Relaxed structures from a DFT study of an adlayer of Cp on Si-terminated C49-TiSi2(021) (axes a < c < b)

They can include metastable forms and reference structures, such as a clean host or a free molecule. Learned potentials proposed many of the starting structures, and made any amorphous part.

A slab (C10H10Si84Ti42), relaxed in rev-vdW-DF2 with the first 70 atoms held:
146
Lattice="14.5656 0 0 -6.4782 13.0456 0 0 0 27.5" pbc="T T F"
Si 7.088 1.365 6
Si 4.082 3.228 6
Si 1.076 5.092 6
Si -1.93 6.956 6
Si 9.629 8.819 6
Si 6.623 10.683 6
Si 3.616 12.547 6
Si 0.186 0.299 6.371
Si 11.745 2.163 6.371
Si 8.739 4.027 6.371
Si 5.732 5.89 6.371
Si 2.726 7.754 6.371
Si -0.28 9.618 6.371
Si -3.286 11.481 6.371
Ti 4.557 0.638 7.026
Ti 1.551 2.502 7.026
Ti -1.455 4.365 7.026
Ti 10.104 6.229 7.026
Ti 7.098 8.092 7.026
Ti 4.091 9.956 7.026
Ti 1.085 11.82 7.026
Ti 9.312 1.595 7.299
Ti 6.306 3.459 7.299
Ti 3.3 5.322 7.299
Ti 0.293 7.186 7.299
Ti -2.713 9.05 7.299
Ti 8.846 10.913 7.299
Ti 5.84 12.777 7.299
Si 2.124 0.07 7.954
Si -0.882 1.933 7.954
Si 10.677 3.797 7.954
Si 7.671 5.661 7.954
Si 4.665 7.524 7.954
Si 1.658 9.388 7.954
Si -1.348 11.252 7.954
Si 6.78 0.868 8.325
Si 3.774 2.732 8.325
Si 0.768 4.595 8.325
Si -2.238 6.459 8.325
Si 9.321 8.323 8.325
Si 6.315 10.186 8.325
Si 3.309 12.05 8.325
Si 10.971 0.914 9.162
Si 7.964 2.778 9.162
Si 4.958 4.641 9.162
Si 1.952 6.505 9.162
Si -1.054 8.369 9.162
Si -4.061 10.232 9.162
Si 7.499 12.096 9.162
Si 1.062 1.712 9.533
Si 12.621 3.576 9.533
Si 9.615 5.44 9.533
Si 6.608 7.303 9.533
Si 3.602 9.167 9.533
Si 0.596 11.031 9.533
Si -2.41 12.894 9.533
Ti 8.439 0.187 10.188
Ti 5.433 2.051 10.188
Ti 2.427 3.915 10.188
Ti -0.579 5.778 10.188
Ti -3.586 7.642 10.188
Ti 7.974 9.506 10.188
Ti 4.967 11.369 10.188
Ti 13.194 1.145 10.46
Ti 10.188 3.008 10.46
Ti 7.182 4.872 10.46
Ti 4.176 6.736 10.46
Ti 1.169 8.599 10.46
Ti -1.837 10.463 10.46
Ti -4.843 12.326 10.46
Si 2.999 1.47 11.134
Si -0.017 3.34 11.134
Si 8.543 7.066 11.139
Si 5.538 8.933 11.132
Si 2.529 10.794 11.139
Si 11.547 5.194 11.184
Si -0.484 12.653 11.184
Si 10.654 0.379 11.499
Si 7.659 2.285 11.479
Si 4.608 4.112 11.499
Si 1.634 5.956 11.499
Si -1.36 7.876 11.479
Si -4.399 9.711 11.499
Si 7.16 11.55 11.51
Si 0.258 0.416 12.314
Si 11.838 2.312 12.303
Si 8.833 4.171 12.332
Si 5.798 6.029 12.309
Si 2.821 7.875 12.309
Si -0.192 9.766 12.332
Si -3.194 11.63 12.303
Si 1.955 3.153 12.76
Si 7.503 8.759 12.798
Si 4.508 10.616 12.798
Si 4.955 1.297 12.908
Si -1.042 5.015 12.908
Si 10.501 6.887 12.865
Si 1.498 12.468 12.865
Ti 9.392 1.658 13.286
Ti 6.313 3.569 13.269
Ti 3.337 5.383 13.34
Ti 0.389 7.242 13.269
Ti -2.693 9.149 13.286
Ti 8.874 10.982 13.317
Ti 5.889 12.832 13.317
Ti 2.486 0.68 13.6
Ti -0.496 2.529 13.6
Ti 8.028 6.268 13.599
Ti 5.05 8.146 13.595
Ti 2.044 9.978 13.599
Ti 11.019 4.379 13.722
Ti -0.979 11.817 13.722
Si 6.978 1.2 14.259
Si -2.029 6.784 14.259
Si 3.775 2.885 14.352
Si 0.905 4.664 14.352
Si 9.357 8.47 14.357
Si 6.382 10.295 14.36
Si 3.424 12.148 14.357
Si 0.115 0.185 14.63
Si 11.694 1.996 14.596
Si 8.544 3.838 14.622
Si 5.652 5.797 14.626
Si 2.678 7.641 14.626
Si -0.363 9.36 14.622
Si -3.414 11.362 14.596
H 10.051 5.959 16.049
H 0.867 11.653 16.049
C 6.861 0.824 16.184
C 11.069 5.61 16.196
C -2.314 6.511 16.183
C 0.102 12.41 16.196
H 7.837 1.144 16.578
H -2.461 7.527 16.577
C 11.466 4.384 16.701
C -1.173 12.22 16.701
C 5.661 1.434 16.782
C -1.233 5.707 16.782
H 5.532 2.505 16.932
H 10.803 3.543 16.898
H -0.217 6.067 16.931
H -1.632 11.253 16.898
C 4.745 0.456 17.055
C -1.703 4.451 17.054
H 3.74 0.611 17.444
H -1.117 3.62 17.444

A slab (C10H10Si84Ti42), relaxed in rev-vdW-DF2 with the first 70 atoms held:
146
Lattice="14.5656 0 0 -6.4782 13.0456 0 0 0 27.5" pbc="T T F"
Si 7.088 1.365 6
Si 4.082 3.228 6
Si 1.076 5.092 6
Si -1.93 6.956 6
Si 9.629 8.819 6
Si 6.623 10.683 6
Si 3.616 12.547 6
Si 0.186 0.299 6.371
Si 11.745 2.163 6.371
Si 8.739 4.027 6.371
Si 5.732 5.89 6.371
Si 2.726 7.754 6.371
Si -0.28 9.618 6.371
Si -3.286 11.481 6.371
Ti 4.557 0.638 7.026
Ti 1.551 2.502 7.026
Ti -1.455 4.365 7.026
Ti 10.104 6.229 7.026
Ti 7.098 8.092 7.026
Ti 4.091 9.956 7.026
Ti 1.085 11.82 7.026
Ti 9.312 1.595 7.299
Ti 6.306 3.459 7.299
Ti 3.3 5.322 7.299
Ti 0.293 7.186 7.299
Ti -2.713 9.05 7.299
Ti 8.846 10.913 7.299
Ti 5.84 12.777 7.299
Si 2.124 0.07 7.954
Si -0.882 1.933 7.954
Si 10.677 3.797 7.954
Si 7.671 5.661 7.954
Si 4.665 7.524 7.954
Si 1.658 9.388 7.954
Si -1.348 11.252 7.954
Si 6.78 0.868 8.325
Si 3.774 2.732 8.325
Si 0.768 4.595 8.325
Si -2.238 6.459 8.325
Si 9.321 8.323 8.325
Si 6.315 10.186 8.325
Si 3.309 12.05 8.325
Si 10.971 0.914 9.162
Si 7.964 2.778 9.162
Si 4.958 4.641 9.162
Si 1.952 6.505 9.162
Si -1.054 8.369 9.162
Si -4.061 10.232 9.162
Si 7.499 12.096 9.162
Si 1.062 1.712 9.533
Si 12.621 3.576 9.533
Si 9.615 5.44 9.533
Si 6.608 7.303 9.533
Si 3.602 9.167 9.533
Si 0.596 11.031 9.533
Si -2.41 12.894 9.533
Ti 8.439 0.187 10.188
Ti 5.433 2.051 10.188
Ti 2.427 3.915 10.188
Ti -0.579 5.778 10.188
Ti -3.586 7.642 10.188
Ti 7.974 9.506 10.188
Ti 4.967 11.369 10.188
Ti 13.194 1.145 10.46
Ti 10.188 3.008 10.46
Ti 7.182 4.872 10.46
Ti 4.176 6.736 10.46
Ti 1.169 8.599 10.46
Ti -1.837 10.463 10.46
Ti -4.843 12.326 10.46
Si 2.991 1.474 11.129
Si -0.013 3.336 11.12
Si 11.549 5.197 11.129
Si 8.545 7.07 11.15
Si 5.539 8.921 11.121
Si 2.521 10.79 11.12
Si -0.475 12.66 11.149
Si 10.636 0.372 11.515
Si 7.648 2.268 11.496
Si 4.621 4.1 11.518
Si 1.611 5.957 11.518
Si -1.389 7.824 11.518
Si -4.377 9.723 11.496
Si 7.163 11.555 11.516
Si 0.253 0.419 12.323
Si 11.821 2.277 12.322
Si 8.824 4.157 12.309
Si 5.8 6.011 12.315
Si 2.793 7.861 12.326
Si -0.202 9.731 12.315
Si -3.209 11.618 12.309
Si 4.487 10.595 12.733
Si 1.934 3.164 12.766
Si -1.034 5.006 12.771
Si 1.511 12.457 12.847
Si 4.936 1.305 12.857
Si 10.535 6.865 12.852
Si 7.483 8.756 12.854
Ti 9.362 1.665 13.339
Ti 6.345 3.527 13.339
Ti 3.333 5.38 13.342
Ti 0.331 7.242 13.342
Ti -2.667 9.117 13.334
Ti 8.886 10.989 13.341
Ti 5.873 12.831 13.339
Ti 2.49 0.684 13.605
Ti -0.505 2.543 13.591
Ti 11.061 4.399 13.604
Ti 8.034 6.245 13.557
Ti 5.034 8.133 13.598
Ti 2.039 9.99 13.598
Ti -0.987 11.836 13.558
Si 6.909 1.069 14.255
Si 3.757 2.891 14.327
Si -2.094 6.514 14.334
Si 9.458 8.522 14.259
Si 6.293 10.341 14.325
Si 3.455 12.096 14.326
Si 0.831 4.694 14.358
Si 0.109 0.201 14.641
Si 11.69 2.052 14.642
Si 8.674 3.919 14.626
Si 5.665 5.79 14.632
Si 2.659 7.644 14.646
Si -0.34 9.511 14.632
Si -3.359 11.379 14.626
C 6.714 0.695 16.224
C 9.301 8.16 16.234
H 8.851 7.168 16.377
H -0.293 12.787 16.36
H 8.853 0.018 16.586
H 5.012 2.159 16.575
H -3.078 7.662 16.604
H 7.486 9.486 16.567
C 8.113 0.811 16.676
C 6.075 1.946 16.671
C -3.881 8.39 16.689
C 8.562 9.361 16.668
C 8.292 2.055 17.237
C 7.037 2.755 17.234
C -3.805 9.651 17.239
C 9.453 10.249 17.226
H 9.231 2.444 17.63
H 6.871 3.759 17.622
H -2.904 10.116 17.639
H -5.357 11.242 17.601

A slab (C10H10Si84Ti42), relaxed in rev-vdW-DF2 with the first 70 atoms held:
146
Lattice="14.5656 0 0 -6.4782 13.0456 0 0 0 27.5" pbc="T T F"
Si 7.088 1.365 6
Si 4.082 3.228 6
Si 1.076 5.092 6
Si -1.93 6.956 6
Si 9.629 8.819 6
Si 6.623 10.683 6
Si 3.616 12.547 6
Si 0.186 0.299 6.371
Si 11.745 2.163 6.371
Si 8.739 4.027 6.371
Si 5.732 5.89 6.371
Si 2.726 7.754 6.371
Si -0.28 9.618 6.371
Si -3.286 11.481 6.371
Ti 4.557 0.638 7.026
Ti 1.551 2.502 7.026
Ti -1.455 4.365 7.026
Ti 10.104 6.229 7.026
Ti 7.098 8.092 7.026
Ti 4.091 9.956 7.026
Ti 1.085 11.82 7.026
Ti 9.312 1.595 7.299
Ti 6.306 3.459 7.299
Ti 3.3 5.322 7.299
Ti 0.293 7.186 7.299
Ti -2.713 9.05 7.299
Ti 8.846 10.913 7.299
Ti 5.84 12.777 7.299
Si 2.124 0.07 7.954
Si -0.882 1.933 7.954
Si 10.677 3.797 7.954
Si 7.671 5.661 7.954
Si 4.665 7.524 7.954
Si 1.658 9.388 7.954
Si -1.348 11.252 7.954
Si 6.78 0.868 8.325
Si 3.774 2.732 8.325
Si 0.768 4.595 8.325
Si -2.238 6.459 8.325
Si 9.321 8.323 8.325
Si 6.315 10.186 8.325
Si 3.309 12.05 8.325
Si 10.971 0.914 9.162
Si 7.964 2.778 9.162
Si 4.958 4.641 9.162
Si 1.952 6.505 9.162
Si -1.054 8.369 9.162
Si -4.061 10.232 9.162
Si 7.499 12.096 9.162
Si 1.062 1.712 9.533
Si 12.621 3.576 9.533
Si 9.615 5.44 9.533
Si 6.608 7.303 9.533
Si 3.602 9.167 9.533
Si 0.596 11.031 9.533
Si -2.41 12.894 9.533
Ti 8.439 0.187 10.188
Ti 5.433 2.051 10.188
Ti 2.427 3.915 10.188
Ti -0.579 5.778 10.188
Ti -3.586 7.642 10.188
Ti 7.974 9.506 10.188
Ti 4.967 11.369 10.188
Ti 13.194 1.145 10.46
Ti 10.188 3.008 10.46
Ti 7.182 4.872 10.46
Ti 4.176 6.736 10.46
Ti 1.169 8.599 10.46
Ti -1.837 10.463 10.46
Ti -4.843 12.326 10.46
Si 2.987 1.476 11.132
Si 11.548 5.199 11.139
Si 8.546 7.063 11.125
Si 5.537 8.928 11.132
Si 2.532 10.798 11.147
Si -0.483 12.656 11.126
Si -0.018 3.333 11.184
Si 10.663 0.416 11.489
Si 7.622 2.242 11.51
Si 4.634 4.098 11.506
Si 1.64 6.004 11.486
Si -1.4 7.833 11.509
Si -4.395 9.681 11.511
Si 7.169 11.563 11.509
Si 0.267 0.431 12.324
Si 11.851 2.312 12.309
Si 8.808 4.153 12.314
Si 5.82 6.011 12.315
Si 2.816 7.889 12.316
Si -0.216 9.752 12.308
Si -3.215 11.59 12.319
Si 4.952 1.3 12.775
Si 10.5 6.89 12.783
Si 7.519 8.732 12.772
Si 1.466 12.491 12.839
Si 1.964 3.149 12.863
Si -1.062 5.027 12.914
Si 4.515 10.6 12.868
Ti 9.344 1.679 13.302
Ti 6.346 3.52 13.336
Ti 3.375 5.391 13.298
Ti 0.323 7.291 13.294
Ti -2.68 9.112 13.342
Ti 8.892 10.953 13.313
Ti 5.889 12.848 13.325
Ti 2.507 0.661 13.596
Ti 11.037 4.402 13.602
Ti 8.051 6.273 13.596
Ti 5.045 8.125 13.606
Ti 2.016 9.972 13.554
Ti -0.973 11.867 13.601
Ti -0.51 2.509 13.718
Si 6.779 1.016 14.341
Si 0.954 4.905 14.263
Si 6.463 10.253 14.332
Si 3.427 12.284 14.254
Si 3.889 2.826 14.36
Si -2.235 6.615 14.359
Si 9.385 8.422 14.355
Si 0.126 0.091 14.62
Si 11.622 2.029 14.605
Si 8.66 3.928 14.631
Si 5.675 5.779 14.631
Si 2.637 7.625 14.628
Si -0.347 9.517 14.625
Si -3.349 11.368 14.637
H 1.338 2.342 16.062
C 0.575 3.1 16.209
C 0.86 4.558 16.197
C 3.102 12.018 16.218
H 2.281 11.295 16.329
H 8.446 0.903 16.621
H 1.839 4.883 16.577
H 4.901 10.667 16.554
C 9.372 0.342 16.728
C -0.705 2.914 16.703
C 4.453 11.649 16.689
C -0.34 5.173 16.789
H 13.396 1.948 16.889
H -0.466 6.244 16.938
C -1.262 4.197 17.055
C 10.529 0.763 17.34
C 5.013 12.736 17.316
H 12.297 4.36 17.437
H 6.017 12.774 17.738
H 10.685 1.742 17.793

A slab (C15H15Si84Ti42), relaxed in rev-vdW-DF2 with the first 70 atoms held:
156
Lattice="14.5656 0 0 -6.4782 13.0456 0 0 0 27.5" pbc="T T F"
Si 7.088 1.365 6
Si 4.082 3.228 6
Si 1.076 5.092 6
Si -1.93 6.956 6
Si 9.629 8.819 6
Si 6.623 10.683 6
Si 3.616 12.547 6
Si 0.186 0.299 6.371
Si 11.745 2.163 6.371
Si 8.739 4.027 6.371
Si 5.732 5.89 6.371
Si 2.726 7.754 6.371
Si -0.28 9.618 6.371
Si -3.286 11.481 6.371
Ti 4.557 0.638 7.026
Ti 1.551 2.502 7.026
Ti -1.455 4.365 7.026
Ti 10.104 6.229 7.026
Ti 7.098 8.092 7.026
Ti 4.091 9.956 7.026
Ti 1.085 11.82 7.026
Ti 9.312 1.595 7.299
Ti 6.306 3.459 7.299
Ti 3.3 5.322 7.299
Ti 0.293 7.186 7.299
Ti -2.713 9.05 7.299
Ti 8.846 10.913 7.299
Ti 5.84 12.777 7.299
Si 2.124 0.07 7.954
Si -0.882 1.933 7.954
Si 10.677 3.797 7.954
Si 7.671 5.661 7.954
Si 4.665 7.524 7.954
Si 1.658 9.388 7.954
Si -1.348 11.252 7.954
Si 6.78 0.868 8.325
Si 3.774 2.732 8.325
Si 0.768 4.595 8.325
Si -2.238 6.459 8.325
Si 9.321 8.323 8.325
Si 6.315 10.186 8.325
Si 3.309 12.05 8.325
Si 10.971 0.914 9.162
Si 7.964 2.778 9.162
Si 4.958 4.641 9.162
Si 1.952 6.505 9.162
Si -1.054 8.369 9.162
Si -4.061 10.232 9.162
Si 7.499 12.096 9.162
Si 1.062 1.712 9.533
Si 12.621 3.576 9.533
Si 9.615 5.44 9.533
Si 6.608 7.303 9.533
Si 3.602 9.167 9.533
Si 0.596 11.031 9.533
Si -2.41 12.894 9.533
Ti 8.439 0.187 10.188
Ti 5.433 2.051 10.188
Ti 2.427 3.915 10.188
Ti -0.579 5.778 10.188
Ti -3.586 7.642 10.188
Ti 7.974 9.506 10.188
Ti 4.967 11.369 10.188
Ti 13.194 1.145 10.46
Ti 10.188 3.008 10.46
Ti 7.182 4.872 10.46
Ti 4.176 6.736 10.46
Ti 1.169 8.599 10.46
Ti -1.837 10.463 10.46
Ti -4.843 12.326 10.46
Si -0.009 3.337 11.134
Si 11.542 5.207 11.133
Si 5.535 8.928 11.139
Si -0.478 12.653 11.139
Si 2.986 1.473 11.177
Si 8.539 7.062 11.181
Si 2.523 10.79 11.175
Si 10.659 0.41 11.473
Si 7.636 2.253 11.486
Si 4.656 4.147 11.474
Si 1.608 5.981 11.495
Si -1.366 7.829 11.491
Si -4.371 9.74 11.475
Si 7.172 11.574 11.487
Si 0.289 0.459 12.297
Si 11.831 2.301 12.313
Si 8.825 4.18 12.31
Si 5.841 6.039 12.312
Si 2.797 7.902 12.315
Si -0.169 9.752 12.3
Si -3.202 11.633 12.327
Si 4.956 1.288 12.845
Si -1.055 5.026 12.773
Si 4.494 10.609 12.841
Si 1.942 3.165 12.897
Si 10.517 6.882 12.86
Si 7.506 8.749 12.902
Si 1.485 12.477 12.896
Ti 9.354 1.685 13.259
Ti 6.373 3.526 13.287
Ti 3.329 5.417 13.253
Ti 0.327 7.247 13.329
Ti -2.632 9.1 13.253
Ti 8.87 11.028 13.279
Ti 5.902 12.851 13.273
Ti -0.524 2.549 13.597
Ti 11.061 4.393 13.596
Ti 5.032 8.119 13.596
Ti -0.984 11.839 13.598
Ti 2.494 0.645 13.713
Ti 8.043 6.237 13.713
Ti 2.037 9.973 13.703
Si 6.849 1.027 14.347
Si 3.954 3.047 14.251
Si 9.529 8.663 14.262
Si 6.385 10.343 14.345
Si 3.494 12.361 14.257
Si 0.771 4.754 14.355
Si -2.12 6.546 14.353
Si 0.062 0.186 14.59
Si 11.647 2.02 14.626
Si 8.676 3.819 14.605
Si 5.591 5.728 14.6
Si 2.652 7.553 14.612
Si -0.385 9.485 14.594
Si -3.394 11.23 14.616
H 4.367 0.487 16.022
H 9.919 6.076 16.026
H 3.889 9.803 16.034
C 3.59 1.227 16.189
C 3.841 2.692 16.184
C 9.147 6.822 16.191
C 9.412 8.284 16.189
C 3.124 10.554 16.207
C 3.395 12.014 16.194
H 4.812 3.035 16.57
H -4.179 8.612 16.58
H 4.374 12.348 16.565
C 2.32 1.007 16.693
C 7.876 6.611 16.697
C 1.854 10.353 16.721
C 2.63 3.274 16.788
C 8.208 8.874 16.801
C 2.198 12.615 16.805
H 1.88 0.029 16.877
H 2.476 4.341 16.942
H 7.428 5.637 16.88
H 1.399 9.382 16.907
H 8.541 0.639 16.957
H 8.064 9.942 16.958
C 1.736 2.275 17.058
C 7.305 7.883 17.068
C 1.292 11.629 17.086
H 0.728 2.408 17.45
H 6.3 8.022 17.465
H 0.29 11.777 17.488

A slab (C15H15Si84Ti42), relaxed in rev-vdW-DF2 with the first 70 atoms held:
156
Lattice="14.5656 0 0 -6.4782 13.0456 0 0 0 27.5" pbc="T T F"
Si 7.088 1.365 6
Si 4.082 3.228 6
Si 1.076 5.092 6
Si -1.93 6.956 6
Si 9.629 8.819 6
Si 6.623 10.683 6
Si 3.616 12.547 6
Si 0.186 0.299 6.371
Si 11.745 2.163 6.371
Si 8.739 4.027 6.371
Si 5.732 5.89 6.371
Si 2.726 7.754 6.371
Si -0.28 9.618 6.371
Si -3.286 11.481 6.371
Ti 4.557 0.638 7.026
Ti 1.551 2.502 7.026
Ti -1.455 4.365 7.026
Ti 10.104 6.229 7.026
Ti 7.098 8.092 7.026
Ti 4.091 9.956 7.026
Ti 1.085 11.82 7.026
Ti 9.312 1.595 7.299
Ti 6.306 3.459 7.299
Ti 3.3 5.322 7.299
Ti 0.293 7.186 7.299
Ti -2.713 9.05 7.299
Ti 8.846 10.913 7.299
Ti 5.84 12.777 7.299
Si 2.124 0.07 7.954
Si -0.882 1.933 7.954
Si 10.677 3.797 7.954
Si 7.671 5.661 7.954
Si 4.665 7.524 7.954
Si 1.658 9.388 7.954
Si -1.348 11.252 7.954
Si 6.78 0.868 8.325
Si 3.774 2.732 8.325
Si 0.768 4.595 8.325
Si -2.238 6.459 8.325
Si 9.321 8.323 8.325
Si 6.315 10.186 8.325
Si 3.309 12.05 8.325
Si 10.971 0.914 9.162
Si 7.964 2.778 9.162
Si 4.958 4.641 9.162
Si 1.952 6.505 9.162
Si -1.054 8.369 9.162
Si -4.061 10.232 9.162
Si 7.499 12.096 9.162
Si 1.062 1.712 9.533
Si 12.621 3.576 9.533
Si 9.615 5.44 9.533
Si 6.608 7.303 9.533
Si 3.602 9.167 9.533
Si 0.596 11.031 9.533
Si -2.41 12.894 9.533
Ti 8.439 0.187 10.188
Ti 5.433 2.051 10.188
Ti 2.427 3.915 10.188
Ti -0.579 5.778 10.188
Ti -3.586 7.642 10.188
Ti 7.974 9.506 10.188
Ti 4.967 11.369 10.188
Ti 13.194 1.145 10.46
Ti 10.188 3.008 10.46
Ti 7.182 4.872 10.46
Ti 4.176 6.736 10.46
Ti 1.169 8.599 10.46
Ti -1.837 10.463 10.46
Ti -4.843 12.326 10.46
Si 2.989 1.479 11.133
Si 11.546 5.201 11.139
Si 5.536 8.927 11.139
Si -0.472 12.653 11.133
Si -0.01 3.332 11.18
Si 8.538 7.063 11.178
Si 2.52 10.791 11.178
Si 10.667 0.416 11.472
Si 7.616 2.255 11.492
Si 4.646 4.101 11.493
Si 1.644 6.012 11.475
Si -1.378 7.848 11.485
Si -4.373 9.731 11.476
Si 7.174 11.573 11.487
Si 0.276 0.466 12.297
Si 11.843 2.303 12.326
Si 8.806 4.175 12.314
Si 5.846 6.025 12.301
Si 2.811 7.906 12.328
Si -0.174 9.773 12.297
Si -3.2 11.622 12.314
Si 4.961 1.29 12.757
Si 4.49 10.608 12.843
Si 1.967 3.154 12.9
Si -1.052 5.021 12.859
Si 10.516 6.884 12.856
Si 7.502 8.753 12.894
Si 1.479 12.479 12.902
Ti 9.328 1.688 13.245
Ti 6.339 3.518 13.335
Ti 3.389 5.382 13.252
Ti 0.316 7.286 13.281
Ti -2.648 9.125 13.27
Ti 8.887 11.017 13.268
Ti 5.916 12.84 13.285
Ti 2.511 0.668 13.598
Ti 11.041 4.386 13.593
Ti 5.034 8.117 13.596
Ti -0.99 11.862 13.599
Ti -0.532 2.523 13.713
Ti 8.052 6.251 13.7
Ti 2.027 9.959 13.715
Si 0.981 4.92 14.255
Si 9.511 8.641 14.259
Si 6.38 10.343 14.346
Si 3.499 12.375 14.252
Si 6.776 1.022 14.352
Si 3.913 2.796 14.351
Si -2.145 6.604 14.353
Si 0.133 0.14 14.59
Si 11.563 1.969 14.616
Si 8.663 3.83 14.611
Si 5.63 5.762 14.597
Si 2.632 7.5 14.618
Si -0.405 9.497 14.588
Si -3.385 11.337 14.626
H -1.5 4.097 16.04
H 9.898 6.075 16.042
H 3.869 9.793 16.038
C -0.482 3.75 16.195
C 0.699 4.651 16.182
C 9.134 6.829 16.21
C 9.412 8.289 16.194
C 3.106 10.55 16.197
C 3.385 12.009 16.181
H 0.553 5.669 16.57
H -4.172 8.617 16.567
H 4.363 12.335 16.566
C -0.086 2.523 16.699
C 7.865 6.635 16.725
C 1.832 10.358 16.703
C 1.78 3.848 16.78
C 8.219 8.896 16.805
C 2.186 12.619 16.78
H 8.533 0.645 16.925
H -0.748 1.681 16.892
H 2.797 4.207 16.926
H 7.405 5.667 16.914
H 1.372 9.391 16.895
H 8.088 9.967 16.953
C 1.311 2.592 17.053
C 7.308 7.915 17.087
C 1.271 11.64 17.056
H 1.899 1.76 17.439
H 0.266 11.796 17.443
H 6.307 8.068 17.489

A slab (C15H15Si84Ti42), relaxed in rev-vdW-DF2 with the first 70 atoms held:
156
Lattice="14.5656 0 0 -6.4782 13.0456 0 0 0 27.5" pbc="T T F"
Si 7.088 1.365 6
Si 4.082 3.228 6
Si 1.076 5.092 6
Si -1.93 6.956 6
Si 9.629 8.819 6
Si 6.623 10.683 6
Si 3.616 12.547 6
Si 0.186 0.299 6.371
Si 11.745 2.163 6.371
Si 8.739 4.027 6.371
Si 5.732 5.89 6.371
Si 2.726 7.754 6.371
Si -0.28 9.618 6.371
Si -3.286 11.481 6.371
Ti 4.557 0.638 7.026
Ti 1.551 2.502 7.026
Ti -1.455 4.365 7.026
Ti 10.104 6.229 7.026
Ti 7.098 8.092 7.026
Ti 4.091 9.956 7.026
Ti 1.085 11.82 7.026
Ti 9.312 1.595 7.299
Ti 6.306 3.459 7.299
Ti 3.3 5.322 7.299
Ti 0.293 7.186 7.299
Ti -2.713 9.05 7.299
Ti 8.846 10.913 7.299
Ti 5.84 12.777 7.299
Si 2.124 0.07 7.954
Si -0.882 1.933 7.954
Si 10.677 3.797 7.954
Si 7.671 5.661 7.954
Si 4.665 7.524 7.954
Si 1.658 9.388 7.954
Si -1.348 11.252 7.954
Si 6.78 0.868 8.325
Si 3.774 2.732 8.325
Si 0.768 4.595 8.325
Si -2.238 6.459 8.325
Si 9.321 8.323 8.325
Si 6.315 10.186 8.325
Si 3.309 12.05 8.325
Si 10.971 0.914 9.162
Si 7.964 2.778 9.162
Si 4.958 4.641 9.162
Si 1.952 6.505 9.162
Si -1.054 8.369 9.162
Si -4.061 10.232 9.162
Si 7.499 12.096 9.162
Si 1.062 1.712 9.533
Si 12.621 3.576 9.533
Si 9.615 5.44 9.533
Si 6.608 7.303 9.533
Si 3.602 9.167 9.533
Si 0.596 11.031 9.533
Si -2.41 12.894 9.533
Ti 8.439 0.187 10.188
Ti 5.433 2.051 10.188
Ti 2.427 3.915 10.188
Ti -0.579 5.778 10.188
Ti -3.586 7.642 10.188
Ti 7.974 9.506 10.188
Ti 4.967 11.369 10.188
Ti 13.194 1.145 10.46
Ti 10.188 3.008 10.46
Ti 7.182 4.872 10.46
Ti 4.176 6.736 10.46
Ti 1.169 8.599 10.46
Ti -1.837 10.463 10.46
Ti -4.843 12.326 10.46
Si 2.999 1.481 11.141
Si -0.019 3.337 11.13
Si 8.546 7.062 11.133
Si 5.53 8.931 11.134
Si -0.475 12.653 11.132
Si 11.533 5.2 11.176
Si 2.535 10.779 11.175
Si 10.666 0.419 11.478
Si 7.631 2.26 11.494
Si 4.642 4.131 11.484
Si 1.633 5.978 11.493
Si -1.362 7.875 11.478
Si -4.413 9.702 11.5
Si 7.18 11.543 11.5
Si 0.274 0.419 12.304
Si 11.828 2.309 12.334
Si 8.836 4.179 12.303
Si 5.818 6.025 12.308
Si 2.819 7.909 12.302
Si -0.186 9.758 12.334
Si -3.218 11.615 12.304
Si 4.976 1.285 12.848
Si 1.94 3.169 12.834
Si -1.069 5.018 12.832
Si 7.501 8.743 12.759
Si 1.499 12.455 12.829
Si 10.499 6.892 12.902
Si 4.509 10.604 12.903
Ti 9.33 1.689 13.285
Ti 6.344 3.536 13.308
Ti 3.35 5.395 13.298
Ti 0.37 7.244 13.286
Ti -2.705 9.16 13.269
Ti 8.88 10.968 13.346
Ti 5.934 12.833 13.269
Ti 2.492 0.668 13.544
Ti -0.503 2.527 13.598
Ti 8.036 6.272 13.6
Ti 5.052 8.119 13.599
Ti -0.983 11.855 13.598
Ti 11.043 4.368 13.711
Ti 2.007 9.971 13.71
Si 6.9 0.978 14.317
Si 3.895 2.954 14.256
Si 0.811 4.742 14.322
Si -2.046 6.79 14.256
Si 3.52 12.37 14.256
Si 9.317 8.475 14.351
Si 6.452 10.249 14.352
Si 0.137 0.184 14.622
Si 11.656 1.909 14.626
Si 8.614 3.906 14.596
Si 5.662 5.767 14.626
Si 2.674 7.589 14.595
Si -0.469 9.426 14.626
Si -3.365 11.39 14.622
H 1.043 11.536 16.046
H -1.696 4.199 16.051
C 3.58 2.645 16.221
C -2.454 4.963 16.204
C -2.163 6.42 16.184
C 2.063 11.195 16.201
C 3.24 12.101 16.183
H 2.817 1.861 16.331
H 9.57 0.074 16.569
H 5.473 1.437 16.568
H 2.305 4.487 16.6
H -1.183 6.738 16.569
C 4.955 2.385 16.694
C 3.272 4.002 16.711
C 10.836 4.784 16.71
C 2.466 9.972 16.707
C -3.357 7.042 16.782
C 4.326 11.305 16.782
H 10.37 3.82 16.906
H -3.478 8.114 16.925
H 1.808 9.127 16.901
H 5.341 11.67 16.927
C 10.286 6.071 17.059
C 3.863 10.047 17.058
C 5.435 3.522 17.297
C 4.398 4.52 17.307
H 9.282 6.237 17.447
H 4.455 9.22 17.445
H 6.439 3.652 17.7
H 4.488 5.518 17.734
